Crystal record: Co2CrS4 (P-42m)

Co2CrS4 was derived from Cu2CrS4 (P-42m; itself a constructed crystal) by replacing Cu by Co.

Our DFT code relaxed the cell in rVV10, with our DFT code's soft PAW datasets, plane waves to 420 eV, Gaussian smearing of 0.1 eV. That geometry also served for LDA+SOC (VASP). A copy was also relaxed with LDA (VASP).

Computing times, on virtual CPUs of a shared AMD EPYC server
Method | k-points | One run
rVV10 (our DFT code) | 7×7×8 | 75 s on 1 CPU
LDA+SOC (VASP) | 7×7×8 | not given
LDA (VASP) | 7×7×8 | not given
r2SCAN+rVV10 (our DFT code) | 7×7×8 | 81 s on 1 CPU
HSE06 (VASP) | 6×6×8 | not given
PBEsol+DMFT (w2dynamics) | 8×8×8 | not given
One run is the wall time to compute the 7-atom cell from scratch, at fixed geometry with those k-points, plus any analysis of its bands, orbitals and charges, which differs between methods. HSE06 (VASP) takes its exact exchange from every second k-point along each axis. DMFT's k-points and times are for primitive cells, which can have fewer atoms, and one run covers its bands and all the iterations of its loop.

The formation energy's elemental references include the S8 molecule. Bulk Co2CrS4 was computed with parallel spins. At its relaxed geometry under rVV10, the lower of two antiparallel starts ends within 15 meV per magnetic atom, so the true order is left open. The geometry comes from the rVV10 functional, which tends to make lattice constants too large, by up to about 3%.

data_Co2CrS4
_symmetry_space_group_name_H-M 'P-42m'
_symmetry_Int_Tables_number 111
_cell_length_a 5.192
_cell_length_b 5.192
_cell_length_c 4.932
_cell_angle_alpha 90
_cell_angle_beta 90
_cell_angle_gamma 90
loop_
_atom_site_label
_atom_site_fract_x
_atom_site_fract_y
_atom_site_fract_z
S1 0.2453 0.2453 0.2415
Cr1 0 0 0
Co1 0 0.5 0

At 0 K, rVV10 finds no imaginary vibration at the zone centre, though r2SCAN+rVV10 in our DFT code finds it unstable, with imaginary vibration at the zone centre (down to 372i cm⁻¹).

Property | Method and value
Formation energy (eV/atom) | rVV10 gives −0.574
Spin moment per atom (μB) | rVV10 gives 0.26, LDA+SOC gives 0.16, LDA gives 0.00
Volume per atom (Å³) | rVV10 gives 18.99
Bulk modulus (GPa) | rVV10 gives 37

It has no band gap in rVV10, and the states at the Fermi level are mainly Co d and S p. The hybrid HSE06 in our DFT code has no result, as its electronic state failed the program's own checks. Dynamical mean-field theory (PBEsol+DMFT in w2dynamics; U = 7.3 eV and J = 0.88 eV on Co d; U = 4.5 eV and J = 0.7 eV on Cr d; a static U of 3 eV on S p) describes the paramagnet at 600 K. Such results depend on U and J, and some true Mott insulators stay metals. The paramagnet is a Fermi liquid. It has a mass enhancement of 1.7 and no large unscreened d moment.